Relaxed structures from a DFT study of a Si dangling bond (backed by two Si and one O) near the interface of HfSiO4 on Si(001)

They can include metastable forms and reference structures, such as a clean host or a free molecule. Learned potentials proposed many of the starting structures, and made any amorphous part.

A periodic cell (H7Hf38O176Si246, charge +1), relaxed in HSE06:
467
Lattice="10.8885 10.8885 0 -10.8885 10.8885 0 -1.2979 0.0441 32.6726" pbc="T T T"
O 3.584 6.811 0.103
O 1.186 14.835 0.09
O 3.604 17.693 0.109
O 1.161 3.921 0.218
O -1.642 12.307 0.156
O 9.227 12.311 0.162
Si 4.847 5.808 0.408
Si 5.616 10.246 0.45
Si 4.833 16.646 0.438
Si 0.202 5.272 0.477
Si -5.261 10.238 0.458
Si 0.225 16.11 0.484
Si -3.46 8.65 0.642
Si 7.405 8.645 0.634
Si -2.781 13.38 0.631
Si 8.082 13.388 0.625
Si 2.543 7.934 0.726
Si -0.537 11.231 0.707
Si 10.261 11.167 0.681
Si 2.557 18.803 0.73
Si 2.264 13.779 0.755
Si 2.108 2.995 1.123
Si -1.593 4.186 1.727
Si -1.571 15.057 1.744
Si -4.439 6.865 1.797
Si 6.446 6.868 1.813
Si -4.389 12.11 1.769
Si 6.47 12.127 1.766
Si 3.934 4.146 1.892
Si -7.032 9.503 1.863
Si 3.837 9.528 1.86
Si 9.142 9.541 1.925
Si -1.704 9.571 1.894
Si 3.84 15.034 1.903
Si 0.986 1.268 2.076
Si 1.092 6.747 2.067
Si 1.035 12.305 2.056
Si 1.103 17.612 2.065
Si -3.013 5.489 3.108
Si -3.004 16.365 3.101
Si -0.341 8.182 3.243
Si 2.462 10.884 3.237
Si -5.672 13.536 3.173
Si 5.181 13.568 3.156
Si -0.334 19.049 3.235
Si -0.322 2.854 3.276
Si -5.758 8.132 3.296
Si 5.114 8.149 3.285
Si -8.393 10.835 3.266
Si -3.029 10.908 3.297
Si 7.828 10.915 3.293
Si -0.316 13.732 3.303
Si 2.487 5.411 3.368
Si 2.505 16.311 3.388
Si -4.322 14.965 4.509
Si 6.555 14.964 4.5
Si -1.702 6.813 4.572
Si -4.387 9.522 4.625
Si 1.079 9.525 4.576
Si 6.485 9.526 4.632
Si -7.081 12.262 4.591
Si -1.665 12.309 4.613
Si 3.802 12.268 4.581
Si 9.221 12.297 4.601
Si -1.703 17.697 4.574
Si 1.075 20.389 4.589
Si 1.079 4.085 4.683
Si 3.823 6.808 4.691
Si 1.079 14.988 4.688
Si 3.821 17.703 4.704
Si -0.276 10.916 5.927
Si 10.614 10.91 5.923
Si -5.673 16.303 5.946
Si 5.216 16.305 5.95
Si 2.443 2.699 5.987
Si -0.316 5.483 5.958
Si -3.026 8.161 5.974
Si 2.415 8.182 5.98
Si 7.859 8.162 5.967
Si -5.74 10.899 5.969
Si 5.135 10.908 5.966
Si -3.011 13.648 5.966
Si 2.441 13.594 5.985
Si 7.879 13.657 5.952
Si -0.315 16.371 5.966
Si 2.424 19.068 6
Si -1.65 4.109 7.331
Si -4.36 6.79 7.346
Si 1.05 6.827 7.318
Si -1.638 9.546 7.282
Si 3.783 9.547 7.337
Si 9.246 9.544 7.28
Si -7.104 9.552 7.345
Si -9.818 12.236 7.337
Si 1.074 12.24 7.337
Si -4.374 12.274 7.305
Si 6.518 12.272 7.295
Si -7.069 14.975 7.301
Si -1.651 14.999 7.336
Si 3.82 14.973 7.301
Si -4.362 17.681 7.343
Si 1.048 17.715 7.327
Si 2.44 5.46 8.638
Si -3.006 10.897 8.641
Si 7.881 10.898 8.637
Si 2.441 16.345 8.64
Si -0.288 2.734 8.682
Si -2.998 5.451 8.718
Si -5.737 8.17 8.688
Si -0.295 8.196 8.667
Si 5.149 8.17 8.685
Si -8.459 10.899 8.718
Si 2.428 10.895 8.713
Si -5.72 13.628 8.671
Si -0.287 13.621 8.683
Si 5.173 13.629 8.665
Si -3.001 16.34 8.718
Si -0.296 19.087 8.669
Si -1.676 1.365 10.018
Si 1.103 4.105 10.013
Si -7.119 6.81 10.035
Si -1.637 6.844 10.04
Si 3.769 6.811 10.034
Si -4.35 9.541 10.025
Si 6.538 9.541 10.023
Si -7.07 12.282 10.029
Si -1.675 12.254 10.02
Si 3.823 12.278 10.023
Si 1.103 14.992 10.014
Si -1.64 17.735 10.04
Si -4.379 4.085 10.059
Si -9.828 9.522 10.055
Si 1.061 9.52 10.053
Si -4.381 14.976 10.061
Si -3.04 2.694 11.411
Si -5.749 5.466 11.397
Si -0.254 5.481 11.359
Si -8.468 8.161 11.422
Si -3.004 8.184 11.413
Si 2.421 8.162 11.423
Si -11.209 10.892 11.37
Si -5.707 10.917 11.374
Si -0.32 10.89 11.369
Si 5.182 10.917 11.373
Si -3.04 13.584 11.411
Si -8.399 13.665 11.379
Si 2.492 13.661 11.376
Si -5.75 16.356 11.399
Si -0.255 16.369 11.358
Si -3.006 19.074 11.414
Si -1.644 4.112 12.647
Si -9.79 12.265 12.62
Si 1.1 12.263 12.62
Si -1.644 15.002 12.648
Si -7.059 9.552 12.705
Si 3.83 9.552 12.706
Si -4.396 6.827 12.751
Si 1.069 6.797 12.808
Si -1.661 9.554 12.787
Si -4.405 12.238 12.831
Si 6.484 12.237 12.831
Si -7.06 15.007 12.815
Si 3.829 15.004 12.812
Si -4.397 17.717 12.753
Si 1.068 17.686 12.807
Si -1.662 20.443 12.788
Si -0.236 2.755 13.915
Si -0.236 13.643 13.914
Si -3.034 5.4 14.026
Si -8.445 10.929 13.988
Si 2.444 10.929 13.991
Si -3.034 16.29 14.027
Si -5.721 8.241 14.127
Si -0.321 8.168 14.143
Si 5.167 8.243 14.129
Si -0.322 19.058 14.143
Si 2.47 5.474 14.191
Si -3.047 10.858 14.196
Si 7.841 10.858 14.197
Si -5.735 13.632 14.226
Si 5.153 13.631 14.225
Si 2.47 16.36 14.188
Si -1.584 1.445 15.271
Si -1.586 12.334 15.271
Si 1.054 4.039 15.396
Si -1.801 6.824 15.412
Si -9.739 9.557 15.37
Si 1.149 9.556 15.372
Si 1.054 14.926 15.396
Si -1.801 17.714 15.413
Si -7.031 6.871 15.529
Si 3.857 6.873 15.533
Si -7.22 12.273 15.486
Si 3.668 12.274 15.489
Si -4.281 4.072 15.552
Si -4.281 14.961 15.554
Si -4.37 9.486 15.67
Si 6.518 9.488 15.673
Si -0.498 5.304 16.565
Si -11.022 11.077 16.564
Si -0.136 11.076 16.564
Si -0.499 16.192 16.564
Si -5.262 5.873 16.688
Si -5.261 16.763 16.69
Si -2.529 2.967 16.782
Si -8.153 8.531 16.804
Si 2.735 8.532 16.808
Si -5.996 10.791 16.811
Si 4.892 10.792 16.814
Si -2.53 13.855 16.783
Si -3.561 7.541 16.873
Si -8.885 13.328 16.859
Si 2.001 13.327 16.863
Si -3.56 18.431 16.876
O -1.523 4.199 17.216
O -1.523 15.087 17.216
O 0.898 12.148 17.309
O -9.989 12.15 17.31
O -7.051 9.648 17.503
O 3.836 9.65 17.507
H -0.902 10.334 17.594
H -0.899 21.222 17.593
O 0.308 6.182 17.662
O 0.307 17.068 17.663
O -2.686 2.062 18.095
H -5.644 5.505 18.073
O -5.537 11.7 18.1
O 5.348 11.701 18.105
O -2.686 12.954 18.1
H -5.643 16.396 18.075
O -8.817 8.209 18.261
O 2.071 8.213 18.266
O -8.538 13.859 18.344
O 2.342 13.857 18.35
O -3.25 7.539 18.482
O -3.25 18.43 18.486
Hf 0.584 7.172 19.294
Hf 0.587 18.06 19.294
O -7.733 11.545 19.615
O 3.153 11.546 19.621
Si -6.103 11.898 19.597
Si 4.784 11.898 19.603
O -0.973 8.569 19.764
O -11.214 11.347 19.824
O -0.327 11.351 19.828
O -0.97 19.457 19.767
Hf -7.691 9.428 19.88
Hf 3.192 9.431 19.884
Hf -2.056 1.737 19.951
O -1.075 5.895 20.006
Hf -2.059 12.629 19.957
Hf -9.363 13.008 19.982
Hf 1.521 13.006 19.99
O -1.075 16.786 20.012
O -6.736 7.744 20.055
O 4.15 7.75 20.068
O -0.115 3.27 20.151
O 5.086 13.349 20.218
O -5.8 13.35 20.21
O -0.119 14.158 20.159
O -6.548 15.956 20.247
O 1.951 6.269 20.308
O -9.617 9.231 20.314
O 1.267 9.234 20.32
O -3.388 11.297 20.31
O 7.499 11.299 20.307
O 4.343 15.952 20.254
O 1.953 17.154 20.307
Hf -2.645 7.302 20.353
Hf -2.644 18.196 20.357
O -2.558 3.651 20.45
Si -0.232 9.855 20.494
O -5.689 10.551 20.468
O 5.198 10.553 20.476
O -2.562 14.544 20.458
Si -0.226 20.742 20.493
Si -1.17 4.401 20.722
Si 3.517 6.391 20.721
Si -1.172 15.292 20.727
Si 3.521 17.28 20.718
Si -6.637 14.526 20.995
Si 4.25 14.523 21.003
O -8.176 14.081 21.077
O 2.71 14.078 21.086
O -3.299 8.996 21.262
O 7.593 9.002 21.268
Si -4.271 10.373 21.438
Si 6.621 10.379 21.442
O -3.834 6.241 21.658
O -3.835 17.136 21.661
O -9.499 11.854 21.873
O 1.383 11.853 21.885
O -7.718 9.773 22.042
O -1.555 1.666 22.104
O 3.165 9.776 22.052
O -0.622 9.919 22.055
O -1.569 12.56 22.112
O -0.609 20.805 22.056
O -0.924 4.748 22.294
O -7.263 6.619 22.294
O 3.623 6.61 22.298
O -1.597 7.373 22.339
O -0.926 15.638 22.299
O -1.6 18.264 22.347
O -5.977 14.78 22.487
O 4.907 14.774 22.497
O -5.152 9.253 22.604
O 5.739 9.26 22.611
Si -8.221 11.196 22.696
Si 2.657 11.195 22.713
O -3.978 11.455 22.661
O 6.923 11.464 22.66
O -7.059 12.254 22.915
O 3.817 12.253 22.937
Si -2.88 12.56 23.126
Si 8.024 12.568 23.122
Si -1.227 6.052 23.215
Hf -3.541 8.01 23.185
Si -1.229 16.942 23.22
Hf -3.54 18.909 23.192
Hf -4.327 5.047 23.318
Hf -6.75 8.21 23.337
Hf 4.132 8.212 23.329
Hf -11.07 11.298 23.299
Hf -0.193 11.294 23.305
Hf -4.335 15.947 23.317
O -3.542 3.121 23.363
O -3.586 13.987 23.385
O -5.15 6.974 23.892
O 5.74 6.976 23.891
O -2.636 5.914 24.047
O -8.791 8.005 24.04
O 2.089 8.001 24.037
O -9.045 10.907 24.074
O 1.834 10.908 24.092
O -2.638 16.795 24.05
O 0.043 6.205 24.177
Hf -6.293 13.568 24.187
Hf 4.561 13.586 24.203
O 0.043 17.102 24.178
O -1.989 11.891 24.353
O 8.914 11.901 24.351
O -3.037 9.13 24.663
O 7.864 9.143 24.667
Si 1.338 6.83 24.888
Si 1.333 17.731 24.894
O -0.244 10.041 24.951
O -5.257 12.164 25.048
O 5.676 12.223 25.028
O -0.231 20.94 24.956
O -5.265 4.394 25.159
O 2.428 5.674 25.227
O -6.918 9.248 25.191
O 3.962 9.235 25.175
O -5.258 15.281 25.164
O 2.421 16.575 25.238
O -7.85 14.023 25.314
O 3.003 14.03 25.333
Hf -9.153 9.465 25.703
Hf 1.726 9.452 25.718
Hf -2.039 10.325 25.791
Hf 8.864 10.341 25.796
Si 2.534 4.388 26.201
O 0.956 7.696 26.199
Si 2.516 15.294 26.219
O 0.945 18.607 26.195
Si -5.008 11.984 26.608
Si 5.921 12.011 26.586
Si -6.374 9.291 26.718
Si 4.522 9.299 26.696
O 1.082 4.242 26.926
O -3.476 11.538 26.93
O 7.46 11.601 26.928
O -1.033 1.191 26.983
O -1.087 12.072 26.972
O 1.066 15.174 26.954
O -5.225 8.209 27.076
O 5.634 8.185 27.069
O -9.596 10.756 27.145
O 5.079 10.75 27.087
Hf -5.178 4.44 27.199
O 1.18 10.65 27.211
O -5.889 10.765 27.166
Hf -5.174 15.322 27.196
O -5.251 13.396 27.313
O 5.625 13.404 27.308
O -1.89 9.192 27.411
O -7.299 15.505 27.447
O -1.9 20.097 27.418
O 3.156 9.145 27.534
O 3.583 15.511 27.453
O -7.726 9.082 27.561
O -3.264 4.73 27.733
O -3.265 15.608 27.742
Si -10.635 11.69 27.826
Si 0.187 11.675 27.827
O 1.109 12.912 28.407
O -9.789 12.932 28.505
O -5.698 6.151 28.618
Si -5.064 7.649 28.614
Si 5.797 7.67 28.619
O -5.688 17.043 28.633
Hf -2.502 11.977 28.68
Hf 8.444 11.999 28.68
Hf 0.592 4.124 28.769
Hf 0.583 14.995 28.792
O -1.322 3.231 28.89
Si -2.407 8.893 28.897
O -1.332 14.098 28.896
Si -2.4 19.806 28.916
Si -2.249 4.616 28.982
O -3.478 7.666 28.973
Si -2.26 15.478 28.997
O -3.51 18.611 28.999
O -0.929 5.627 29.057
O 3.523 11.745 29.074
O -0.948 16.493 29.092
O -11.418 11.148 29.176
O -0.603 11.199 29.196
O -7.498 11.753 29.243
O -3.052 10.255 29.472
O 7.875 10.296 29.489
O 1.621 5.762 29.603
O -5.926 8.544 29.62
O 4.889 8.564 29.591
Si 2.293 12.594 29.578
O -5.658 14.704 29.566
O 5.248 14.716 29.554
Hf 3.681 5.069 29.679
Hf -7.469 9.773 29.66
Hf 3.342 9.789 29.666
Hf 3.674 15.94 29.693
O 1.591 16.626 29.667
O -1.086 8.515 29.827
Si -8.687 12.649 29.768
O -3.736 12.959 29.786
O 7.19 12.983 29.766
O -1.079 19.4 29.832
O 1.605 8.791 29.935
O -9.243 8.947 29.943
O 2.394 14.209 29.885
O -8.526 14.272 29.97
O -3.169 4.567 30.327
O -3.185 15.43 30.336
Si -4.336 3.408 30.417
Hf 0.184 7.03 30.382
Si -4.358 14.281 30.433
Hf 0.113 17.895 30.433
O 1.565 11.569 30.612
Hf 0.185 10.112 30.745
Hf -10.664 10.168 30.797
O -9.492 11.831 30.911
O 3.988 5.433 31.575
O -7.055 10.263 31.59
O 3.841 10.264 31.576
O 3.968 16.273 31.59
O -0.903 6.051 31.718
O -1 16.994 31.759
H -4.329 8.296 31.948
H 6.557 8.287 31.949
O -4.78 14.066 31.972
O 6.121 14.074 31.951
O 0.439 19.301 32.049
O 0.402 8.414 32.058
O -1.033 10.778 32.079
O -1.135 21.578 32.071
H 1.651 13.123 32.324

A periodic cell (H7Hf38O176Si246, net moment 1 μB), relaxed in HSE06:
467
Lattice="10.8885 10.8885 0 -10.8885 10.8885 0 -1.2979 0.0441 32.6726" pbc="T T T"
O 1.179 3.918 0.109
O 3.593 6.815 0.096
O 1.187 14.83 0.097
O 3.599 17.701 0.103
O -1.641 12.313 0.161
O 9.232 12.309 0.169
Si 4.827 5.773 0.442
Si 4.829 16.655 0.446
Si 0.243 5.224 0.471
Si -5.266 10.241 0.464
Si 5.623 10.249 0.462
Si 0.238 16.116 0.479
Si -3.464 8.654 0.646
Si 7.415 8.653 0.649
Si -2.782 13.385 0.636
Si 8.098 13.39 0.636
Si 2.273 2.853 0.736
Si 2.55 7.925 0.734
Si -0.538 11.233 0.708
Si 10.316 11.21 0.709
Si 2.557 18.811 0.74
Si 2.267 13.778 0.764
Si -1.569 4.181 1.734
Si -1.571 15.069 1.741
Si -4.44 6.87 1.804
Si 6.439 6.873 1.81
Si -4.402 12.123 1.768
Si 6.479 12.13 1.773
Si 3.847 4.129 1.876
Si -7.041 9.52 1.871
Si 3.842 9.525 1.865
Si -1.704 9.572 1.897
Si 9.162 9.566 1.916
Si 3.84 15.038 1.91
Si 1.033 1.386 2.035
Si 1.104 6.724 2.067
Si 1.036 12.303 2.061
Si 1.101 17.619 2.071
Si -3.003 5.487 3.099
Si -5.699 13.566 3.147
Si -3.008 16.377 3.099
Si -0.333 8.171 3.23
Si -8.422 10.877 3.235
Si 2.465 10.882 3.239
Si 5.186 13.572 3.159
Si -0.338 19.061 3.236
Si -0.311 2.839 3.279
Si -5.763 8.143 3.294
Si 5.118 8.151 3.295
Si -3.035 10.915 3.289
Si 7.84 10.921 3.299
Si -0.317 13.737 3.3
Si 2.512 5.414 3.372
Si 2.504 16.317 3.391
Si -4.334 14.97 4.495
Si 6.56 14.971 4.5
Si -1.699 6.815 4.569
Si -4.389 9.53 4.624
Si 1.077 9.522 4.573
Si 6.49 9.533 4.631
Si -7.084 12.271 4.573
Si -1.671 12.315 4.608
Si 3.803 12.272 4.581
Si 9.22 12.317 4.604
Si -1.703 17.704 4.572
Si 1.076 20.412 4.574
Si 1.083 4.094 4.671
Si 3.814 6.82 4.697
Si 1.077 14.992 4.688
Si 3.818 17.713 4.706
Si -0.279 10.919 5.919
Si 10.609 10.921 5.918
Si -5.675 16.313 5.941
Si 5.216 16.312 5.946
Si 2.443 2.707 5.977
Si -0.311 5.483 5.953
Si -3.025 8.166 5.968
Si 2.417 8.194 5.987
Si 7.86 8.168 5.969
Si -5.747 10.911 5.959
Si 5.138 10.913 5.968
Si 2.44 13.598 5.984
Si -3.02 13.659 5.957
Si 7.873 13.659 5.959
Si -0.317 16.378 5.964
Si 2.418 19.086 5.99
Si -1.65 4.115 7.328
Si -4.36 6.797 7.343
Si 1.048 6.832 7.316
Si -7.104 9.561 7.339
Si -1.639 9.55 7.279
Si 3.781 9.558 7.341
Si 9.248 9.552 7.279
Si -9.816 12.243 7.33
Si 1.071 12.243 7.333
Si -4.377 12.279 7.299
Si 6.513 12.281 7.301
Si -7.07 14.979 7.295
Si -1.655 15.003 7.331
Si 3.819 14.979 7.299
Si -4.363 17.685 7.342
Si 1.048 17.726 7.321
Si 2.44 5.464 8.633
Si -3.009 10.903 8.635
Si 7.88 10.903 8.637
Si 2.439 16.353 8.635
Si -0.287 2.738 8.677
Si -2.998 5.457 8.716
Si -5.739 8.176 8.683
Si -0.295 8.201 8.665
Si 5.149 8.176 8.684
Si -8.46 10.905 8.713
Si 2.426 10.904 8.715
Si -5.721 13.635 8.667
Si -0.29 13.626 8.678
Si 5.168 13.635 8.669
Si -3.001 16.346 8.717
Si -0.297 19.093 8.667
Si -1.675 1.37 10.016
Si 1.103 4.109 10.009
Si -7.119 6.816 10.032
Si -1.638 6.85 10.039
Si 3.768 6.814 10.032
Si -4.35 9.546 10.021
Si 6.537 9.546 10.021
Si -7.07 12.287 10.026
Si -1.676 12.258 10.016
Si 3.819 12.286 10.027
Si 1.101 14.998 10.01
Si -1.639 17.739 10.039
Si -4.38 4.091 10.058
Si -9.827 9.527 10.052
Si 1.06 9.525 10.052
Si -4.382 14.979 10.058
Si -3.04 2.699 11.409
Si -5.75 5.471 11.396
Si -0.254 5.484 11.357
Si -8.468 8.166 11.421
Si -3.006 8.189 11.412
Si 2.42 8.165 11.421
Si -11.209 10.896 11.368
Si -5.708 10.922 11.371
Si -0.322 10.894 11.368
Si 5.181 10.921 11.372
Si -3.041 13.587 11.409
Si -8.399 13.669 11.377
Si 2.488 13.668 11.377
Si -5.751 16.359 11.397
Si -0.256 16.373 11.357
Si -3.006 19.078 11.412
Si -1.644 4.116 12.646
Si -9.789 12.268 12.62
Si 1.098 12.267 12.62
Si -1.644 15.005 12.646
Si -7.059 9.556 12.704
Si 3.83 9.556 12.705
Si -4.397 6.831 12.751
Si 1.068 6.8 12.806
Si -1.662 9.558 12.787
Si -4.405 12.241 12.829
Si 6.484 12.241 12.83
Si -7.061 15.01 12.813
Si 3.828 15.009 12.812
Si -4.397 17.72 12.751
Si 1.068 17.689 12.806
Si -1.662 20.447 12.787
Si -0.236 2.758 13.914
Si -0.236 13.646 13.915
Si -3.034 5.403 14.026
Si -8.445 10.932 13.988
Si 2.443 10.932 13.989
Si -3.035 16.292 14.027
Si -5.721 8.245 14.127
Si -0.322 8.171 14.143
Si 5.167 8.245 14.128
Si -0.322 19.06 14.143
Si 2.469 5.476 14.19
Si -3.048 10.861 14.196
Si 7.841 10.861 14.196
Si -5.736 13.635 14.225
Si 5.152 13.634 14.225
Si 2.469 16.364 14.189
Si -1.584 1.448 15.271
Si -1.585 12.336 15.271
Si 1.054 4.04 15.397
Si -1.8 6.826 15.412
Si -9.738 9.559 15.371
Si 1.15 9.558 15.371
Si 1.055 14.928 15.397
Si -1.801 17.715 15.413
Si -7.031 6.875 15.53
Si 3.858 6.875 15.531
Si -7.22 12.275 15.488
Si 3.668 12.275 15.489
Si -4.28 4.074 15.553
Si -4.281 14.962 15.553
Si -4.37 9.489 15.672
Si 6.519 9.489 15.673
Si -0.499 5.305 16.564
Si -11.022 11.079 16.563
Si -0.135 11.077 16.563
Si -0.499 16.193 16.563
Si -5.261 5.876 16.688
Si -5.261 16.764 16.689
Si -2.529 2.967 16.782
Si -8.153 8.533 16.805
Si 2.735 8.533 16.806
Si -5.996 10.792 16.812
Si 4.892 10.793 16.814
Si -2.529 13.855 16.783
Si -3.56 7.543 16.875
Si -8.885 13.328 16.862
Si 2.002 13.328 16.864
Si -3.56 18.432 16.877
O -1.522 4.2 17.218
O -1.522 15.088 17.218
O -9.99 12.151 17.312
O 0.897 12.15 17.311
O -7.051 9.65 17.507
O 3.837 9.65 17.508
H -0.902 10.335 17.593
H -0.9 21.224 17.593
O 0.308 6.181 17.663
O 0.307 17.068 17.664
O -2.684 2.063 18.098
H -5.644 5.51 18.073
O -5.538 11.7 18.104
O 5.349 11.7 18.106
O -2.683 12.951 18.099
H -5.644 16.398 18.074
O -8.816 8.21 18.263
O 2.074 8.21 18.266
O -8.54 13.857 18.349
O 2.345 13.854 18.352
O -3.25 7.538 18.485
O -3.25 18.426 18.488
Hf 0.586 7.169 19.295
Hf 0.587 18.058 19.294
O -7.733 11.543 19.619
O 3.154 11.542 19.622
Si -6.103 11.896 19.601
Si 4.785 11.895 19.603
O -0.97 8.566 19.765
O -11.213 11.344 19.825
O -0.322 11.346 19.828
O -0.97 19.453 19.767
Hf -7.691 9.426 19.881
Hf 3.196 9.427 19.884
Hf -2.055 1.733 19.953
O -1.074 5.893 20.009
Hf -2.056 12.623 19.955
Hf -9.363 13.004 19.987
Hf 1.524 13.002 19.991
O -1.074 16.781 20.012
O -6.736 7.742 20.061
O 4.151 7.744 20.07
O -0.114 3.268 20.155
O -5.8 13.346 20.217
O 5.088 13.346 20.22
O -0.115 14.156 20.158
O 1.953 6.263 20.307
O -9.616 9.229 20.317
O 1.271 9.229 20.32
O -3.386 11.292 20.307
O 7.501 11.293 20.306
O 4.343 15.949 20.255
O -6.545 15.95 20.254
O 1.954 17.151 20.306
Hf -2.645 7.299 20.356
Hf -2.645 18.188 20.359
O -2.557 3.649 20.452
Si -0.228 9.851 20.496
O -5.687 10.549 20.471
O 5.2 10.549 20.474
O -2.559 14.538 20.453
Si -0.227 20.739 20.495
Si -1.17 4.398 20.724
Si 3.519 6.386 20.724
Si -1.171 15.287 20.726
Si 3.52 17.276 20.721
Si -6.636 14.521 21.004
Si 4.251 14.52 21.006
O -8.176 14.077 21.084
O 2.712 14.075 21.087
O -3.296 8.995 21.264
O 7.594 8.996 21.267
Si -4.268 10.372 21.44
Si 6.622 10.373 21.442
O -3.833 6.239 21.659
O -3.832 17.128 21.663
O -9.501 11.849 21.879
O 1.387 11.848 21.886
O -7.718 9.772 22.046
O -1.557 1.662 22.105
O 3.168 9.772 22.051
O -0.616 9.912 22.055
O -1.561 12.551 22.107
O -0.612 20.8 22.056
O -0.925 4.745 22.296
O -7.265 6.611 22.296
O 3.621 6.605 22.3
O -1.596 7.37 22.342
O -0.927 15.633 22.298
O -1.597 18.26 22.346
O -5.977 14.773 22.497
O 4.909 14.772 22.499
O -5.15 9.254 22.606
O 5.74 9.255 22.609
Si -8.224 11.193 22.705
Si 2.662 11.192 22.714
O -3.972 11.459 22.658
O 6.922 11.46 22.659
O -7.066 12.253 22.926
O 3.822 12.252 22.935
Si -2.869 12.56 23.124
Si 8.024 12.562 23.123
Si -1.227 6.049 23.217
Hf -3.541 8.01 23.188
Si -1.227 16.937 23.22
Hf -3.539 18.903 23.194
Hf -4.327 5.044 23.326
Hf -6.752 8.207 23.335
Hf 4.134 8.207 23.332
Hf -11.072 11.289 23.306
Hf -0.187 11.286 23.309
Hf -4.329 15.936 23.329
O -3.544 3.114 23.367
O -3.553 13.998 23.375
O -5.15 6.971 23.891
O 5.74 6.973 23.892
O -8.793 7.997 24.037
O 2.093 7.994 24.04
O -2.635 5.911 24.05
O -9.046 10.901 24.083
O 1.84 10.903 24.093
O -2.635 16.798 24.054
O 0.043 6.203 24.177
Hf -6.317 13.577 24.202
Hf 4.567 13.581 24.206
O 0.046 17.091 24.175
O -1.981 11.888 24.351
O 8.913 11.892 24.351
O -3.034 9.132 24.662
O 7.861 9.14 24.664
Si 1.337 6.827 24.892
Si 1.338 17.72 24.89
O -0.24 10.036 24.951
O -5.239 12.191 25.036
O 5.671 12.209 25.027
O -0.235 20.928 24.954
O -5.261 4.389 25.162
O 2.422 5.667 25.234
O -6.919 9.233 25.184
O 3.969 9.228 25.175
O -5.261 15.276 25.166
O 2.427 16.564 25.232
O -7.874 14.018 25.33
O 3.008 14.022 25.332
Hf 1.736 9.445 25.726
Hf -9.151 9.451 25.715
Hf -2.032 10.323 25.797
Hf 8.863 10.331 25.802
Si 2.524 4.389 26.22
O 0.952 7.694 26.2
Si 2.522 15.287 26.218
O 0.949 18.59 26.195
Si -4.995 11.989 26.595
Si 5.916 11.998 26.587
Si -6.374 9.288 26.712
Si 4.52 9.287 26.701
O -3.464 11.547 26.924
O 7.454 11.586 26.924
O 1.071 15.166 26.949
O -1.046 1.182 26.976
O 1.075 4.254 26.95
O -1.078 12.069 26.969
O -5.234 8.198 27.076
O 5.632 8.172 27.072
O 5.074 10.74 27.091
O -5.871 10.759 27.123
Hf -5.175 4.431 27.212
O -9.639 10.707 27.17
O 1.188 10.655 27.204
Hf -5.178 15.321 27.216
O -5.251 13.393 27.311
O 5.624 13.394 27.305
O -1.897 9.184 27.413
O -1.906 20.078 27.416
O -7.733 9.094 27.547
O 3.15 9.134 27.528
O -7.299 15.503 27.452
O 3.588 15.505 27.451
O -3.26 4.718 27.741
O -3.264 15.612 27.745
Si -10.657 11.677 27.831
Si 0.194 11.673 27.829
O 1.115 12.911 28.411
O -9.778 12.913 28.474
O -5.698 6.147 28.627
Si -5.078 7.65 28.619
Si 5.792 7.661 28.626
O -5.7 17.039 28.647
Hf -2.493 11.98 28.682
Hf 8.427 11.99 28.685
Hf 0.595 4.105 28.795
Hf 0.589 14.994 28.791
O -1.323 3.213 28.896
Si -2.408 8.892 28.905
O -1.327 14.1 28.89
Si -2.409 19.792 28.915
Si -2.246 4.6 28.992
O -3.493 7.677 28.984
Si -2.25 15.485 28.994
O -3.514 18.593 28.997
O -0.927 5.609 29.072
O 3.523 11.743 29.078
O -0.933 16.495 29.081
O -11.449 11.156 29.181
O -0.597 11.193 29.194
O -7.444 11.727 29.179
O -3.047 10.261 29.471
O 7.855 10.28 29.477
O 1.616 5.735 29.639
O -5.959 8.546 29.608
O 4.892 8.569 29.591
Si 2.295 12.592 29.587
O -5.64 14.706 29.557
O 5.253 14.71 29.554
Hf 3.678 5.054 29.712
Hf -7.512 9.758 29.683
Hf 3.346 9.791 29.685
Si -8.643 12.61 29.704
Hf 3.676 15.936 29.705
O 1.607 16.618 29.655
O -1.086 8.51 29.831
O -3.723 12.964 29.785
O 7.179 12.973 29.772
O -1.089 19.394 29.835
O 1.611 8.797 29.938
O -9.273 8.854 29.941
O -8.501 14.231 29.942
O 2.398 14.206 29.891
O -3.168 4.554 30.333
O -3.17 15.435 30.335
Si -4.338 3.399 30.429
Hf 0.173 7.019 30.411
Si -4.344 14.286 30.434
Hf 0.152 17.91 30.425
O 1.565 11.57 30.62
Hf -10.692 10.139 30.791
Hf 0.187 10.106 30.753
O -9.423 11.705 30.796
O 3.981 5.408 31.596
O -7.058 10.244 31.591
O 3.846 10.268 31.584
O 3.965 16.275 31.596
O -0.933 6.087 31.738
O -0.959 16.991 31.749
H -4.335 8.296 31.952
H 6.553 8.299 31.957
O -4.77 14.071 31.968
O 6.119 14.069 31.961
O 0.411 8.422 32.064
O -1.038 10.784 32.075
O 0.425 19.309 32.066
O -1.118 21.613 32.066
H 1.659 13.124 32.334
